Relaxed structures: In0.125Al0.3125Ga0.5625N/GaN on GaN(0001)

Each layer is strained to the substrate's lattice, and an alloy is one quasirandom cell.

A superlattice of the two layers (Al8Ga38In2N48), relaxed in r2SCAN:
96
Lattice="6.364 0 0 -3.182 5.5114 0 0 0 31.1711" pbc="T T T"
N 0.004 1.84 0.727
N 3.19 1.797 0.705
N -1.547 4.618 0.692
N 1.56 4.62 0.705
Al 1.597 0.918 1.289
Al 4.779 0.922 1.307
Al 0.003 3.68 1.289
Ga 3.193 3.68 1.283
N 1.6 0.914 3.182
N 4.779 0.922 3.214
N 0 3.684 3.182
N 3.196 3.682 3.217
Ga 0.024 1.851 3.839
Ga 3.173 1.851 3.848
Ga 1.599 4.578 3.848
Ga -1.584 4.597 3.868
N 0.106 1.898 5.786
N 3.097 1.943 5.791
N 1.641 4.467 5.791
N -1.625 4.573 5.839
Ga 1.615 0.92 6.464
In 4.77 0.917 6.492
Ga 0.013 3.695 6.464
Al 3.182 3.674 6.482
N 1.69 0.829 8.42
N 3.219 3.696 8.437
N -0.028 3.805 8.42
N 4.691 0.871 8.591
Al -1.58 4.599 9.098
Ga 3.167 1.845 9.155
In 0.041 1.861 9.191
Ga 1.59 4.576 9.155
N -1.559 4.612 11.04
N 3.163 1.798 11.13
N 1.547 4.596 11.13
N -0.003 1.835 11.313
Al 4.752 0.906 11.744
Ga 3.184 3.676 11.721
Al 1.593 0.899 11.754
Al -0.016 3.686 11.754
N 1.591 0.9 13.643
N 4.752 0.906 13.637
N -0.016 3.683 13.643
N 3.177 3.672 13.675
Ga -0.011 1.831 14.273
Ga 3.172 1.826 14.304
Ga -1.597 4.589 14.321
Ga 1.576 4.589 14.304
N -0.009 1.832 16.242
N 3.173 1.832 16.259
N -1.599 4.588 16.269
N 1.582 4.588 16.259
Ga 1.579 0.917 16.9
Ga 4.766 0.915 16.897
Ga -0.008 3.665 16.9
Ga 3.172 3.669 16.902
N 1.582 0.915 18.858
N 4.766 0.914 18.856
N -0.007 3.668 18.858
N 3.174 3.67 18.859
Ga -0.008 1.832 19.504
Ga 3.174 1.832 19.501
Ga -1.599 4.588 19.5
Ga 1.583 4.589 19.501
N -0.005 1.834 21.462
N 3.177 1.834 21.46
N -1.596 4.59 21.459
N 1.586 4.59 21.46
Ga 1.587 0.915 22.104
Ga 4.768 0.916 22.105
Ga -0.005 3.672 22.104
Ga 3.177 3.672 22.103
N 1.589 0.917 24.064
N 4.77 0.917 24.064
N -0.003 3.674 24.064
N 3.18 3.673 24.063
Ga -0.002 1.836 24.705
Ga 3.18 1.836 24.709
Ga -1.594 4.591 24.709
Ga 1.589 4.591 24.709
N 0.001 1.838 26.663
N 3.183 1.838 26.668
N -1.591 4.593 26.67
N 1.592 4.593 26.668
Ga 1.591 0.921 27.309
Ga 4.776 0.92 27.308
Ga 0.002 3.673 27.309
Ga 3.182 3.674 27.316
N 1.592 0.923 29.267
N 4.779 0.922 29.266
N 0.005 3.673 29.267
N 3.184 3.676 29.278
Ga 0.003 1.839 29.923
Ga 3.187 1.834 29.914
Ga -1.583 4.597 29.907
Ga 1.591 4.599 29.914
